Relaxed structures: Ir(111) on ThO2(111) (fluorite structure)

The metal film is strained to fit the substrate, and the learned potential PET-MAD placed it. DFT then relaxed the substrate's upper half and the film's two nearest planes, with the rest of the film rigid.

The interface (36 Ir, 24 O and 12 Th atoms), relaxed in r2SCAN+rVV10:
72
Lattice="3.9505 6.8425 0 -7.901 0 0 0 0 27.999" pbc="T T F"
O -3.952 2.281 5.5
O -0.001 2.281 5.5
O -1.977 5.703 5.5
O 1.974 5.703 5.5
Th -5.928 1.142 6.263
Th -1.977 1.142 6.263
Th -3.953 4.563 6.263
Th -0.002 4.563 6.263
O -3.952 0 7.082
O -0.001 0 7.082
O -1.977 3.421 7.082
O 1.974 3.421 7.082
O -5.926 1.14 8.637
O -1.975 1.14 8.637
O -3.951 4.561 8.637
O 0 4.561 8.637
Th -3.951 0 9.46
Th 0 0 9.46
Th -1.975 3.421 9.46
Th 1.975 3.421 9.46
O -1.975 5.702 10.241
O -3.927 2.267 10.29
O -0.024 2.267 10.29
O 1.975 5.73 10.29
O 1.974 3.421 11.807
O -1.976 3.55 11.899
O -3.84 6.779 11.898
O -0.112 6.779 11.898
Th -3.938 2.272 12.667
Th -0.014 2.273 12.668
Th -1.976 5.702 12.728
Th 1.974 5.718 12.667
O -1.976 1.141 13.01
O -5.927 1.272 13.52
O -4.066 4.496 13.516
O 0.112 4.497 13.518
Ir -5.928 1.87 15.581
Ir -4.582 4.203 15.57
Ir 0.625 4.204 15.582
Ir -3.286 1.897 15.823
Ir -0.675 1.897 15.822
Ir -1.978 4.183 15.836
Ir -3.298 6.468 15.835
Ir -0.662 6.467 15.836
Ir 1.97 6.479 15.823
Ir 1.971 3.424 17.783
Ir -1.984 1.142 18.044
Ir -4.623 1.154 18.014
Ir 0.657 1.153 18.012
Ir -3.31 3.425 18.013
Ir -0.653 3.423 18.013
Ir -1.982 5.705 18.022
Ir 0.658 5.693 18.014
Ir 3.281 5.694 18.012
Ir -5.928 0.385 20.232
Ir -3.295 0.385 20.232
Ir -0.661 0.385 20.232
Ir -4.612 2.666 20.232
Ir -1.978 2.666 20.232
Ir 0.656 2.666 20.232
Ir -3.295 4.947 20.232
Ir -0.661 4.947 20.232
Ir 1.973 4.947 20.232
Ir -5.928 1.906 22.446
Ir -3.295 1.906 22.446
Ir -0.661 1.906 22.446
Ir -4.612 4.187 22.446
Ir -1.978 4.187 22.446
Ir 0.656 4.187 22.446
Ir -3.295 6.467 22.446
Ir -0.661 6.467 22.446
Ir 1.973 6.467 22.446

The substrate's slab alone (24 O and 12 Th atoms), relaxed in r2SCAN+rVV10:
36
Lattice="3.9505 6.8425 0 -7.901 0 0 0 0 27.999" pbc="T T F"
O -3.952 2.281 5.5
O -0.001 2.281 5.5
O -1.977 5.703 5.5
O 1.974 5.703 5.5
Th -5.928 1.142 6.263
Th -1.977 1.142 6.263
Th -3.953 4.563 6.263
Th -0.002 4.563 6.263
O -3.952 0 7.082
O -0.001 0 7.082
O -1.977 3.421 7.082
O 1.974 3.421 7.082
O -5.926 1.14 8.637
O -1.975 1.14 8.637
O -3.951 4.561 8.637
O 0 4.561 8.637
Th -3.951 0 9.46
Th 0 0 9.46
Th -1.975 3.421 9.46
Th 1.975 3.421 9.46
O -3.95 2.28 10.284
O 0 2.28 10.284
O -1.975 5.702 10.284
O 1.976 5.702 10.284
O -3.95 0.001 11.839
O 0.001 0.001 11.839
O -1.974 3.422 11.839
O 1.976 3.422 11.839
Th -3.95 2.282 12.657
Th 0 2.282 12.657
Th -1.975 5.703 12.657
Th 1.976 5.703 12.657
O -5.925 1.141 13.42
O -1.974 1.141 13.42
O -3.95 4.562 13.42
O 0.001 4.562 13.42

The strained film alone (36 Ir atoms), relaxed in r2SCAN+rVV10:
36
Lattice="3.9505 6.8425 0 -7.901 0 0 0 0 27.999" pbc="T T F"
Ir -6.104 1.292 15.699
Ir -3.471 1.292 15.699
Ir -0.837 1.292 15.699
Ir -4.787 3.573 15.699
Ir -2.154 3.573 15.699
Ir 0.48 3.573 15.699
Ir -3.471 5.854 15.699
Ir -0.837 5.854 15.699
Ir 1.797 5.854 15.699
Ir -7.427 0.527 17.913
Ir -4.794 0.527 17.913
Ir -2.16 0.527 17.913
Ir -6.111 2.808 17.913
Ir -3.477 2.808 17.913
Ir -0.843 2.808 17.913
Ir -4.794 5.089 17.913
Ir -2.16 5.089 17.913
Ir 0.474 5.089 17.913
Ir -4.789 2.051 20.135
Ir -2.156 2.051 20.135
Ir 0.478 2.051 20.135
Ir -3.473 4.332 20.135
Ir -0.839 4.332 20.135
Ir 1.795 4.332 20.135
Ir -2.156 6.612 20.135
Ir 0.478 6.612 20.135
Ir 3.112 6.612 20.135
Ir -6.106 1.29 22.349
Ir -3.472 1.29 22.349
Ir -0.839 1.29 22.349
Ir -4.789 3.571 22.349
Ir -2.156 3.571 22.349
Ir 0.478 3.571 22.349
Ir -3.473 5.852 22.349
Ir -0.839 5.852 22.349
Ir 1.795 5.852 22.349
